Relaxed point defects in Sm2Se2S (Pnma)

Each is one defect in a periodic cell, named by the atoms that it adds and removes. Nearby atoms may have rearranged, and its site needn't be the most stable one. Unless it was free, the lattice is the bulk crystal's, which may come from another functional.

Se in place of one Sm atom (S12Se25Sm23, charge -1), loosely relaxed in r2SCAN+rVV10:
60
Lattice="-11.0188 0 0 0 0 -11.0307 0 -12.2338 0" pbc="T T T"
Sm -8.85 -9.223 -10.764
Sm -8.883 -5.117 -10.802
Sm -8.912 -1.014 -10.752
Se -4.163 -1.028 -10.459
Se -4.169 -9.189 -10.421
Se -4.166 -5.095 -10.438
Se -0.55 -9.207 -9.663
Se -0.585 -1.038 -9.662
Se -0.561 -5.115 -9.61
Sm -5.683 -11.226 -9.023
Sm -5.63 -7.144 -8.958
Sm -5.604 -3.066 -8.954
S -8.42 -11.223 -8.841
S -8.525 -7.159 -8.826
S -8.508 -3.077 -8.835
S -3.047 -7.1 -7.679
S -3.126 -11.319 -7.615
Sm -0.196 -7.232 -7.574
S -3.033 -3.069 -7.624
Sm -0.14 -2.973 -7.609
Se -0.873 -10.381 -7.175
Se -6.067 -9.175 -6.947
Se -6.044 -5.1 -6.928
Se -6.007 -1.032 -6.935
Se -9.736 -5.129 -6.165
Se -9.714 -1.015 -6.151
Se -9.73 -9.293 -6.104
Sm -3.358 -9.172 -5.757
Sm -3.347 -5.102 -5.66
Sm -3.351 -1.073 -5.616
Sm -7.671 -11.274 -5.486
Sm -7.651 -7.131 -5.433
Sm -7.686 -3.055 -5.448
Se -1.321 -7.164 -4.862
Se -1.294 -3.079 -4.875
Se -1.365 -11.217 -4.822
Se -4.96 -11.215 -4.162
Se -4.944 -7.148 -4.146
Se -4.963 -3.085 -4.132
S -7.954 -9.171 -3.487
Sm -10.765 -1.059 -3.451
Sm -10.828 -9.171 -3.377
Sm -10.848 -5.129 -3.429
S -7.959 -5.111 -3.44
S -7.918 -1.041 -3.433
S -2.458 -5.116 -2.169
S -2.427 -0.987 -2.227
Sm -5.352 -9.192 -2.124
S -2.434 -9.191 -2.118
Sm -5.387 -5.109 -2.103
Sm -5.379 -1.017 -2.125
Se -10.4 -11.227 -1.4
Se -10.415 -7.156 -1.353
Se -10.384 -3.093 -1.42
Se -6.844 -11.214 -0.699
Se -6.846 -7.165 -0.629
Se -6.845 -3.064 -0.619
Sm -2.069 -11.254 -0.157
Sm -2.118 -7.137 -0.168
Sm -2.063 -3.046 -0.205

Se in place of one Sm atom (S12Se25Sm23, charge -3), loosely relaxed in r2SCAN+rVV10:
60
Lattice="-11.0188 0 0 0 0 -11.0307 0 -12.2338 0" pbc="T T T"
Sm -8.858 -5.097 -10.996
Sm -8.866 -1.023 -11.005
Se -4.219 -9.168 -10.422
Se -4.175 -5.081 -10.42
Se -4.195 -1.006 -10.402
Se -0.527 -5.122 -9.687
Se -0.516 -9.161 -9.65
Se -0.529 -1.05 -9.646
S -8.572 -11.194 -9.08
S -8.555 -7.121 -9.008
S -8.541 -3.102 -8.997
Sm -5.673 -3.048 -8.952
Sm -5.734 -11.2 -8.879
Sm -5.672 -7.135 -8.916
S -2.996 -11.207 -7.769
S -2.991 -7.098 -7.718
S -3.014 -3.088 -7.726
Sm -11.009 -11.237 -7.612
Sm -0.092 -7.16 -7.603
Sm -0.146 -3.116 -7.615
Se -6.087 -1.043 -6.957
Se -6.083 -9.14 -6.934
Se -6.076 -5.089 -6.896
Se -9.695 -1.138 -6.275
Se -9.619 -9.153 -6.185
Se -9.658 -5.12 -6.154
Sm -3.397 -9.192 -5.776
Sm -3.407 -0.993 -5.785
Sm -3.347 -5.1 -5.711
Sm -7.646 -3.027 -5.422
Sm -7.627 -7.189 -5.287
Se -1.338 -11.212 -4.97
Se -1.323 -7.169 -4.899
Se -1.353 -3.06 -4.905
Se -4.901 -7.124 -4.155
Se -4.938 -3.03 -4.169
Se -8.372 -11.477 -4.076
Se -4.862 -11.212 -4.142
Sm -10.778 -9.275 -3.488
Sm -10.894 -5.099 -3.458
Sm -10.839 -0.945 -3.519
S -7.978 -5.028 -3.361
S -8.053 -8.753 -3.096
S -8.083 -1.251 -3.108
Sm -5.299 -9.188 -2.149
S -2.42 -9.183 -2.096
Sm -5.328 -5.072 -2.116
S -2.481 -5.092 -2.148
Sm -5.208 -0.97 -2.122
S -2.412 -1.017 -2.092
Se -10.533 -7.112 -1.425
Se -10.51 -3.072 -1.428
Se -10.536 -11.224 -1.331
Se -6.768 -11.218 -0.68
Se -6.769 -3.033 -0.669
Se -6.736 -7.081 -0.609
Sm -2.149 -7.15 -0.12
Sm -2.129 -3.058 -0.107
Sm -2.148 -11.206 -0.042
Sm -8.844 -9.134 -0.031

Se in place of one Sm atom (S12Se25Sm23, charge -2, atomic moments summing to 0.7 μB), loosely relaxed in r2SCAN+rVV10:
60
Lattice="-11.0188 0 0 0 0 -11.0307 0 -12.2338 0" pbc="T T T"
Sm -8.856 -5.1 -10.992
Sm -8.862 -1.009 -10.983
Se -4.203 -9.173 -10.408
Se -4.187 -5.084 -10.424
Se -4.185 -1.007 -10.395
Se -0.519 -5.121 -9.681
Se -0.506 -9.171 -9.633
Se -0.518 -1.044 -9.625
S -8.57 -11.192 -9.056
S -8.551 -7.115 -9.007
S -8.541 -3.102 -8.997
Sm -5.673 -3.047 -8.969
Sm -5.725 -11.202 -8.865
Sm -5.669 -7.144 -8.934
S -2.992 -11.21 -7.771
S -2.991 -7.102 -7.727
S -3.01 -3.093 -7.734
Sm -11.005 -11.233 -7.597
Sm -0.095 -7.154 -7.605
Sm -0.14 -3.109 -7.619
Se -6.088 -1.059 -6.955
Se -6.087 -9.131 -6.929
Se -6.081 -5.099 -6.904
Se -9.618 -9.141 -6.154
Se -9.659 -5.121 -6.152
Se -9.675 -1.155 -6.222
Sm -3.406 -9.194 -5.786
Sm -3.413 -0.994 -5.792
Sm -3.357 -5.099 -5.725
Sm -7.63 -3.05 -5.425
Sm -7.624 -7.192 -5.294
Se -1.348 -11.213 -4.967
Se -1.34 -7.163 -4.903
Se -1.359 -3.054 -4.908
Se -8.445 -11.387 -4.255
Se -4.936 -3.029 -4.162
Se -4.905 -11.212 -4.145
Se -4.906 -7.139 -4.149
Sm -10.824 -9.266 -3.472
Sm -10.905 -5.099 -3.457
Sm -10.865 -0.945 -3.497
S -7.978 -5.053 -3.367
S -8.051 -1.113 -3.153
S -8.038 -8.903 -3.077
Sm -5.272 -9.198 -2.126
S -2.412 -9.192 -2.085
Sm -5.331 -5.078 -2.118
S -2.472 -5.093 -2.132
Sm -5.203 -0.962 -2.115
S -2.406 -1.015 -2.08
Se -10.518 -7.116 -1.432
Se -10.49 -3.061 -1.436
Se -10.523 -11.221 -1.337
Se -6.761 -11.217 -0.656
Se -6.783 -3.014 -0.703
Se -6.751 -7.101 -0.642
Sm -2.142 -7.149 -0.118
Sm -2.125 -3.055 -0.108
Sm -2.141 -11.208 -0.033
Sm -8.841 -9.146 -0.008

Sm in place of one S atom (S11Se24Sm25, charge +3), loosely relaxed in r2SCAN+rVV10:
60
Lattice="-11.0188 0 0 0 0 -11.0307 0 -12.2338 0" pbc="T T T"
Sm -8.888 -5.097 -10.876
Se -7.245 -11.22 -10.82
Se -4.032 -9.163 -10.49
Se -4.046 -1.03 -10.494
Se -4.149 -5.106 -10.414
Se -0.446 -9.319 -9.694
Se -0.568 -5.091 -9.656
Se -0.424 -0.854 -9.684
S -8.559 -7.271 -8.971
Sm -5.638 -7.181 -8.958
Sm -5.629 -3.022 -8.961
S -8.56 -2.925 -8.982
Sm -5.066 -11.204 -8.943
Sm -8.21 -11.278 -8.084
S -3.07 -7.229 -7.675
Sm -0.123 -7.179 -7.715
S -3.067 -2.977 -7.68
Sm -0.133 -3.006 -7.708
Sm -0.485 -11.202 -7.483
S -3.054 -11.223 -7.361
Se -6.221 -9.362 -6.966
Se -6.108 -5.098 -6.976
Se -6.184 -0.87 -6.963
Se -9.665 -5.097 -6.298
Se -9.622 -9.362 -6.226
Se -9.637 -0.843 -6.215
Sm -3.379 -5.104 -5.777
Sm -3.401 -9.129 -5.535
Sm -3.395 -1.076 -5.541
Sm -7.669 -7.089 -5.413
Sm -7.664 -3.095 -5.398
Se -1.285 -7.142 -5.026
Se -1.291 -3.07 -5.023
Se -1.405 -11.215 -4.761
Sm -7.676 -11.195 -4.674
Se -5.003 -7.143 -4.174
Se -4.993 -3.064 -4.176
Se -4.979 -11.218 -3.919
Sm -10.859 -5.104 -3.607
Sm -10.968 -9.133 -3.5
S -7.979 -5.099 -3.461
Sm -10.966 -1.073 -3.508
S -8.021 -1.151 -3.156
S -8.029 -9.03 -3.145
S -2.504 -9.075 -2.306
S -2.487 -5.102 -2.251
S -2.491 -1.119 -2.296
Sm -5.326 -9.06 -2.057
Sm -5.297 -5.101 -2.125
Sm -5.325 -1.148 -2.065
Se -10.405 -11.22 -1.58
Se -10.525 -7.021 -1.512
Se -10.527 -3.188 -1.511
Se -6.788 -7.059 -0.62
Se -6.781 -3.139 -0.622
Sm -2.044 -11.218 -0.434
Sm -8.969 -8.932 -0.214
Sm -2.106 -7.077 -0.216
Sm -2.111 -3.126 -0.224
Sm -8.967 -1.267 -0.229

Sm in place of one S atom (S11Se24Sm25, charge +5), loosely relaxed in r2SCAN+rVV10:
60
Lattice="-11.0188 0 0 0 0 -11.0307 0 -12.2338 0" pbc="T T T"
Se -7.237 -11.106 -10.793
Se -4.127 -1.042 -10.465
Se -4.05 -9.256 -10.416
Se -4.135 -5.095 -10.392
Se -0.523 -5.166 -9.684
Se -0.49 -0.983 -9.677
Se -0.215 -9.428 -9.625
S -8.534 -7.266 -9.107
Sm -5.51 -7.15 -8.977
S -8.572 -3.058 -9.027
Sm -5.66 -3.072 -8.938
Sm -5.191 -11.363 -8.795
Sm -8.456 -9.739 -8.461
S -3.028 -7.255 -7.695
Sm -0.22 -7.16 -7.658
Sm -0.085 -3.095 -7.698
S -3.057 -3.026 -7.7
Sm -0.401 -11.374 -7.456
S -2.989 -11.177 -7.483
Se -6.151 -9.27 -6.902
Se -6.126 -5.157 -6.943
Se -6.173 -0.985 -6.893
Se -9.64 -5.179 -6.262
Se -9.599 -0.963 -6.231
Se -9.749 -9.307 -6.074
Sm -3.402 -5.1 -5.785
Sm -3.424 -1.107 -5.616
Sm -3.389 -9.154 -5.535
Sm -7.648 -3.116 -5.301
Sm -7.632 -7.084 -5.21
Sm -7.626 -11.337 -4.988
Se -1.348 -7.129 -4.971
Se -1.313 -3.075 -5.017
Se -1.438 -11.272 -4.78
Se -4.968 -3.087 -4.16
Se -4.957 -7.156 -4.115
Se -4.959 -11.231 -3.981
Sm -10.913 -5.078 -3.596
Sm -0.067 -9.183 -3.471
Sm -10.923 -1.083 -3.518
S -7.994 -9.168 -3.253
S -8.022 -5.093 -3.316
S -8.006 -1.085 -3.163
S -2.528 -9.138 -2.236
S -2.478 -5.109 -2.184
S -2.476 -1.12 -2.225
Sm -5.277 -5.082 -2.104
Sm -5.316 -1.123 -2.091
Sm -5.316 -9.145 -2.032
Se -10.452 -11.252 -1.56
Se -10.607 -7.009 -1.53
Se -10.518 -3.132 -1.497
Sm -8.91 -8.943 -0.628
Se -6.722 -7.074 -0.645
Se -6.756 -3.1 -0.629
Sm -2.057 -11.275 -0.332
Sm -2.15 -7.094 -0.21
Sm -2.107 -3.102 -0.176
Sm -8.948 -1.231 -0.109
Sm -8.862 -5.052 -0.004

Sm in place of one S atom (S11Se24Sm25, charge +4, atomic moments summing to 0.6 μB), loosely relaxed in r2SCAN+rVV10:
60
Lattice="-11.0188 0 0 0 0 -11.0307 0 -12.2338 0" pbc="T T T"
Se -7.164 -11.22 -10.991
Sm -8.881 -5.096 -10.834
Se -4.054 -9.179 -10.471
Se -4.051 -1.019 -10.47
Se -4.143 -5.098 -10.4
Se -0.402 -9.347 -9.677
Se -0.396 -0.847 -9.675
Se -0.566 -5.099 -9.637
S -8.562 -7.302 -8.993
Sm -5.628 -7.185 -8.955
Sm -5.62 -3.014 -8.952
S -8.556 -2.865 -8.996
Sm -5.132 -11.216 -8.901
Sm -8.284 -11.26 -8.201
S -3.064 -7.244 -7.673
Sm -0.108 -7.188 -7.696
S -3.062 -2.957 -7.67
Sm -0.109 -3.004 -7.693
S -3.055 -11.224 -7.382
Sm -0.466 -11.213 -7.439
Se -6.106 -5.097 -6.98
Se -6.228 -9.338 -6.949
Se -6.217 -0.872 -6.937
Se -9.657 -5.097 -6.297
Se -9.629 -9.349 -6.219
Se -9.637 -0.861 -6.202
Sm -3.384 -5.103 -5.804
Sm -3.415 -9.128 -5.543
Sm -3.416 -1.076 -5.539
Sm -7.655 -7.101 -5.381
Sm -7.652 -3.096 -5.37
Se -1.29 -7.131 -5.017
Se -1.295 -3.074 -5.015
Sm -7.66 -11.211 -4.759
Se -1.43 -11.216 -4.739
Se -4.992 -7.134 -4.171
Se -4.991 -3.071 -4.162
Se -4.961 -11.214 -3.912
Sm -10.867 -5.104 -3.609
Sm -10.962 -9.13 -3.505
Sm -10.967 -1.074 -3.507
S -7.986 -5.103 -3.441
S -8.03 -9.047 -3.171
S -8.03 -1.151 -3.173
S -2.504 -9.079 -2.279
S -2.504 -1.129 -2.277
S -2.473 -5.106 -2.22
Sm -5.301 -5.103 -2.127
Sm -5.347 -9.074 -2.045
Sm -5.351 -1.117 -2.045
Se -10.418 -11.215 -1.586
Se -10.524 -7.001 -1.506
Se -10.527 -3.197 -1.512
Se -6.778 -7.053 -0.619
Se -6.772 -3.15 -0.621
Sm -2.043 -11.216 -0.424
Sm -8.961 -8.935 -0.259
Sm -8.961 -1.264 -0.276
Sm -2.109 -7.088 -0.221
Sm -2.107 -3.11 -0.222

Sm in place of one Se atom (S12Se23Sm25, charge +1), loosely relaxed in r2SCAN+rVV10:
60
Lattice="-11.0188 0 0 0 0 -11.0307 0 -12.2338 0" pbc="T T T"
Sm -2.162 -7.073 -10.982
Sm -2.166 -3.136 -10.979
Sm -8.914 -9.154 -10.868
Sm -8.878 -5.093 -10.937
Sm -8.921 -1.031 -10.883
Sm -2.191 -11.212 -10.76
Se -4.258 -9.179 -10.382
Se -4.281 -5.1 -10.447
Se -4.259 -1.029 -10.386
Se -0.531 -9.169 -9.56
Se -0.494 -5.094 -9.612
Se -0.531 -1.016 -9.569
Sm -5.787 -11.219 -9.002
Sm -5.741 -7.117 -8.985
Sm -5.747 -3.084 -8.986
S -8.587 -11.222 -8.894
S -8.55 -7.134 -8.893
S -8.548 -3.061 -8.896
S -2.992 -7.042 -7.833
S -2.994 -3.158 -7.831
S -2.935 -11.221 -7.714
Sm -0.09 -7.104 -7.573
Sm -0.087 -3.077 -7.575
Sm -0.114 -11.204 -7.488
Se -6.105 -9.174 -6.959
Se -6.118 -1.023 -6.962
Se -6.047 -5.101 -6.917
Se -9.65 -9.183 -6.16
Se -9.659 -1.003 -6.153
Se -9.682 -5.092 -6.103
Sm -3.407 -9.012 -6.017
Sm -3.422 -1.192 -6.024
Sm -3.337 -5.102 -5.7
Sm -7.641 -11.212 -5.426
Sm -7.609 -7.093 -5.38
Sm -7.607 -3.098 -5.382
Se -1.35 -7.201 -4.89
Se -1.356 -2.993 -4.893
Se -4.83 -11.221 -4.214
Se -4.888 -7.157 -4.166
Se -4.895 -3.039 -4.167
Sm -10.61 -9.045 -3.464
Sm -10.614 -1.16 -3.469
S -7.881 -9.193 -3.411
Sm -10.924 -5.096 -3.404
S -7.994 -5.098 -3.361
S -7.89 -0.999 -3.407
Sm -2.226 -11.217 -3.306
Sm -5.393 -9.126 -2.074
Sm -5.351 -5.099 -2.148
S -2.459 -5.085 -2.051
Sm -5.402 -1.061 -2.071
S -2.438 -9.066 -1.943
S -2.447 -1.117 -1.938
Se -10.626 -11.215 -1.527
Se -10.481 -7.14 -1.369
Se -10.485 -3.064 -1.362
Se -6.912 -11.212 -0.688
Se -6.873 -7.14 -0.665
Se -6.874 -3.057 -0.669

Sm in place of one Se atom (S12Se23Sm25, charge +3), loosely relaxed in r2SCAN+rVV10:
60
Lattice="-11.0188 0 0 0 0 -11.0307 0 -12.2338 0" pbc="T T T"
Sm -8.895 -5.094 -10.855
Se -4.126 -9.204 -10.447
Se -4.168 -5.1 -10.446
Sm -8.89 -1.202 -10.363
Se -4.126 -0.999 -10.439
Sm -8.877 -8.984 -10.345
Se -0.6 -9.209 -9.654
Se -0.58 -5.102 -9.68
Se -0.614 -0.995 -9.644
Sm -5.56 -7.119 -8.975
Sm -5.571 -3.089 -8.982
Sm -5.44 -11.219 -8.829
S -8.505 -11.217 -8.677
S -8.516 -6.972 -8.686
S -8.518 -3.225 -8.703
S -3.012 -11.215 -7.573
S -3.062 -7.151 -7.644
Sm -0.259 -7.111 -7.594
Sm -0.269 -3.093 -7.595
S -3.072 -3.045 -7.635
Sm -0.21 -11.223 -7.548
Se -6.078 -9.128 -6.957
Se -6.074 -1.071 -6.954
Se -6.068 -5.097 -6.948
Se -9.798 -9.123 -6.164
Se -9.797 -1.086 -6.16
Se -9.821 -5.094 -6.098
Sm -7.709 -11.217 -5.733
Sm -3.433 -9.163 -5.619
Sm -3.468 -5.098 -5.64
Sm -3.433 -1.036 -5.618
Sm -7.712 -7.055 -5.519
Sm -7.708 -3.136 -5.514
Se -1.428 -7.065 -4.885
Se -1.413 -3.147 -4.882
Se -1.358 -11.214 -4.829
Se -5.07 -11.217 -4.14
Se -5.052 -7.148 -4.116
Se -5.051 -3.054 -4.114
S -8.001 -9.199 -3.573
S -8.011 -0.976 -3.555
Sm -0.08 -9.025 -3.505
Sm -0.098 -1.16 -3.502
Sm -10.873 -5.106 -3.353
S -8.005 -5.101 -3.434
Sm -8.754 -11.197 -2.189
S -2.518 -9.166 -2.216
S -2.491 -5.105 -2.175
S -2.532 -1.034 -2.217
Sm -5.335 -9.152 -2.091
Sm -5.44 -5.1 -2.088
Sm -5.34 -1.045 -2.086
Se -10.387 -7.23 -1.35
Se -10.395 -2.987 -1.358
Se -6.882 -7.188 -0.604
Se -6.884 -3.015 -0.613
Se -6.799 -11.217 -0.399
Sm -2.069 -11.218 -0.266
Sm -2.12 -7.127 -0.224
Sm -2.119 -3.082 -0.226

Sm in place of one Se atom (S12Se23Sm25, charge +5), loosely relaxed in r2SCAN+rVV10:
60
Lattice="-11.0188 0 0 0 0 -11.0307 0 -12.2338 0" pbc="T T T"
Sm -8.916 -9.112 -10.892
Sm -8.916 -1.077 -10.883
Sm -8.87 -5.1 -10.776
Se -4.264 -5.102 -10.455
Se -4.156 -9.248 -10.352
Se -4.158 -0.943 -10.332
Se -0.594 -9.188 -9.655
Se -0.556 -5.104 -9.604
Se -0.596 -1.006 -9.642
Sm -5.829 -11.21 -9.131
S -8.526 -11.206 -9.038
Sm -5.693 -7.134 -8.994
Sm -5.7 -3.069 -8.998
S -8.559 -7.183 -8.855
S -8.56 -3.008 -8.852
Sm -10.86 -11.212 -7.77
S -3.036 -7.042 -7.805
S -3.03 -3.17 -7.82
Sm -0.135 -7.146 -7.587
Sm -0.133 -3.051 -7.583
Se -6.16 -9.249 -7.017
Se -6.048 -5.098 -6.953
Se -6.17 -0.944 -7.029
S -2.17 -11.208 -6.307
Se -9.737 -5.096 -6.154
Se -9.721 -9.236 -6.105
Se -9.724 -0.952 -6.1
Sm -3.599 -1.324 -5.963
Sm -3.594 -8.863 -5.925
Sm -3.357 -5.094 -5.69
Sm -7.633 -3.112 -5.452
Sm -7.638 -7.082 -5.444
Sm -7.654 -11.213 -5.292
Se -1.359 -7.179 -4.899
Se -1.367 -2.987 -4.898
Se -4.957 -3.065 -4.16
Se -4.909 -11.22 -4.097
Se -4.964 -7.122 -4.15
Sm -2.186 -11.242 -3.585
S -7.895 -9.112 -3.388
Sm -10.588 -8.877 -3.389
Sm -10.942 -5.091 -3.444
S -8.014 -5.091 -3.44
Sm -10.561 -1.327 -3.379
S -7.881 -1.082 -3.391
S -2.448 -9.123 -2.121
Sm -5.418 -5.092 -2.128
S -2.49 -5.094 -2.113
S -2.447 -1.094 -2.082
Sm -5.407 -9.135 -2.047
Sm -5.402 -1.06 -2.04
Se -10.639 -11.219 -1.757
Se -10.467 -7.049 -1.325
Se -10.47 -3.143 -1.307
Se -6.957 -11.216 -0.767
Se -6.868 -7.135 -0.643
Se -6.872 -3.06 -0.643
Sm -2.167 -7.053 -0.076
Sm -2.114 -11.218 -0.009
Sm -2.176 -3.148 -0.048

Sm in place of one Se atom (S12Se23Sm25, charge +4, atomic moments summing to 0.4 μB), loosely relaxed in r2SCAN+rVV10:
60
Lattice="-11.0188 0 0 0 0 -11.0307 0 -12.2338 0" pbc="T T T"
Sm -8.882 -5.096 -10.866
Se -4.163 -5.099 -10.453
Se -4.148 -9.21 -10.437
Se -4.149 -0.992 -10.437
Sm -8.826 -8.967 -10.289
Sm -8.829 -1.231 -10.315
Se -0.565 -9.23 -9.685
Se -0.565 -5.103 -9.695
Se -0.566 -0.975 -9.688
Sm -5.551 -7.105 -8.975
Sm -5.557 -3.095 -8.979
Sm -5.466 -11.222 -8.82
S -8.51 -11.225 -8.665
S -8.513 -6.934 -8.668
S -8.515 -3.252 -8.679
S -3.019 -11.217 -7.6
Sm -0.221 -11.221 -7.556
S -3.063 -7.161 -7.647
Sm -0.268 -7.104 -7.596
Sm -0.272 -3.096 -7.601
S -3.068 -3.034 -7.645
Se -6.074 -9.119 -6.964
Se -6.076 -1.082 -6.957
Se -6.067 -5.094 -6.939
Se -9.797 -9.12 -6.181
Se -9.798 -1.086 -6.176
Se -9.831 -5.097 -6.088
Sm -7.707 -11.217 -5.746
Sm -3.465 -5.096 -5.66
Sm -3.439 -9.174 -5.63
Sm -3.443 -1.026 -5.627
Sm -7.708 -7.061 -5.513
Sm -7.709 -3.134 -5.504
Se -1.435 -7.059 -4.882
Se -1.428 -3.142 -4.883
Se -1.356 -11.217 -4.841
Se -5.079 -11.215 -4.14
Se -5.04 -7.149 -4.119
Se -5.044 -3.052 -4.116
S -8.029 -9.229 -3.556
Sm -0.098 -9.015 -3.549
Sm -0.097 -1.181 -3.543
S -8.043 -0.95 -3.538
S -8.008 -5.104 -3.427
Sm -10.868 -5.102 -3.337
Sm -8.82 -11.196 -2.156
S -2.502 -9.211 -2.194
S -2.477 -5.105 -2.165
S -2.508 -0.997 -2.2
Sm -5.333 -9.147 -2.098
Sm -5.439 -5.101 -2.091
Sm -5.337 -1.045 -2.096
Se -10.373 -7.273 -1.364
Se -10.381 -2.94 -1.37
Se -6.882 -7.192 -0.603
Se -6.88 -3.014 -0.612
Se -6.828 -11.215 -0.411
Sm -2.14 -11.219 -0.203
Sm -2.111 -7.131 -0.224
Sm -2.113 -3.074 -0.226
